Relaxed structures: Al0.5Ga0.5P/AlP on AlP(001)

Each layer is strained to the substrate's lattice, and an alloy is one quasirandom cell.

A superlattice of the two layers (Al36Ga12P48), relaxed in r2SCAN:
96
Lattice="7.7259 0 0 0 7.7259 0 0 0 32.7124" pbc="T T T"
Ga 3.864 3.865 0.675
Ga 7.725 3.865 0.675
Al 0.001 7.725 0.676
Ga 3.865 7.725 0.675
P 1.933 0 2.038
P 5.794 0.001 2.038
P 1.932 3.863 2.037
P 5.794 3.861 2.037
Al 1.934 1.932 3.398
Al 5.792 1.932 3.401
Al 1.933 5.793 3.395
Ga 5.791 5.792 3.394
P 0 1.931 4.76
P 3.863 1.933 4.762
P 3.863 5.795 4.76
P 7.725 5.795 4.757
Al 0 3.865 6.119
Ga 3.866 3.867 6.124
Al 3.864 7.725 6.125
Al 7.725 7.724 6.123
P 5.794 0 7.484
P 1.932 3.863 7.481
P 5.795 3.863 7.482
P 1.931 7.724 7.483
Al 1.932 1.932 8.842
Ga 5.792 1.934 8.844
Ga 1.933 5.791 8.844
Ga 5.793 5.792 8.843
P 3.863 1.932 10.202
P 7.725 1.933 10.201
P -0.001 5.794 10.2
P 3.864 5.794 10.202
Al 7.725 0 11.56
Ga 3.865 3.865 11.56
Ga 7.724 3.866 11.559
Ga 3.866 7.724 11.559
P 1.932 0 12.919
P 1.932 3.863 12.92
P 5.794 3.862 12.922
P 5.795 7.725 12.921
Al 1.933 1.931 14.279
Al 5.792 1.93 14.283
Al 1.932 5.794 14.279
Ga 5.792 5.793 14.28
P 0 1.931 15.643
P 3.862 1.933 15.646
P 0.001 5.794 15.644
P 3.861 5.793 15.646
Al 3.864 0 17.009
Al 7.724 0 17.008
Al 3.864 3.863 17.01
Al 7.725 3.863 17.008
P 5.794 0 18.375
P 1.931 3.864 18.374
P 5.795 3.863 18.375
P 1.931 7.724 18.373
Al 1.931 1.931 19.738
Al 5.794 1.931 19.739
Al 1.931 5.794 19.74
Al 5.794 5.794 19.74
P 0 1.931 21.105
P 3.862 1.931 21.105
P 0 5.794 21.105
P 3.863 5.794 21.105
Al 0 0 22.47
Al 3.863 0 22.47
Al 0 3.863 22.47
Al 3.863 3.863 22.47
P 1.931 0 23.836
P 5.794 0 23.836
P 1.931 3.863 23.836
P 5.794 3.863 23.836
Al 1.931 1.931 25.201
Al 5.794 1.931 25.201
Al 1.931 5.795 25.201
Al 5.794 5.795 25.201
P 0 1.931 26.567
P 3.863 1.931 26.567
P 0 5.794 26.568
P 3.863 5.795 26.567
Al 0 0 27.934
Al 3.863 0 27.933
Al 0 3.863 27.933
Al 3.863 3.863 27.932
P 1.932 0.001 29.3
P 5.794 0 29.299
P 1.933 3.863 29.298
P 5.793 3.863 29.297
Al 1.931 1.933 30.665
Al 5.795 1.933 30.663
Al 1.931 5.793 30.663
Al 5.795 5.793 30.663
P 3.864 1.932 32.025
P 7.725 1.931 32.026
P 0 5.796 32.024
P 3.863 5.794 32.023
